Relaxed surfaces of Cu2B2O3I2 (C2)

Miller indices refer to the conventional cell with roughly a = 7.5 Å, b = 4.3 Å, c = 11.1 Å, beta = 92.1°. A slab's termination, or an adsorbate's site, needn't be the most stable one. Unless it was free, the lattice is the bulk crystal's, which may come from another functional.

A (001) slab (2 B, 2 Cu, 2 I and 3 O atoms), relaxed in r2SCAN with the first 2 atoms held:
9
Lattice="4.2917 0 0 -2.1459 3.7518 0 0 0 21.4506" pbc="T T F"
I 0.872 3.311 10.701
Cu 3.018 2.157 11.782
B 1.019 1.247 7.248
O 0.222 2.348 7.159
B -1.126 2.503 7.248
O 2.369 1.4 7.308
O -1.672 3.751 7.269
Cu 0.871 2.637 13.225
I 3.017 1.481 14.31
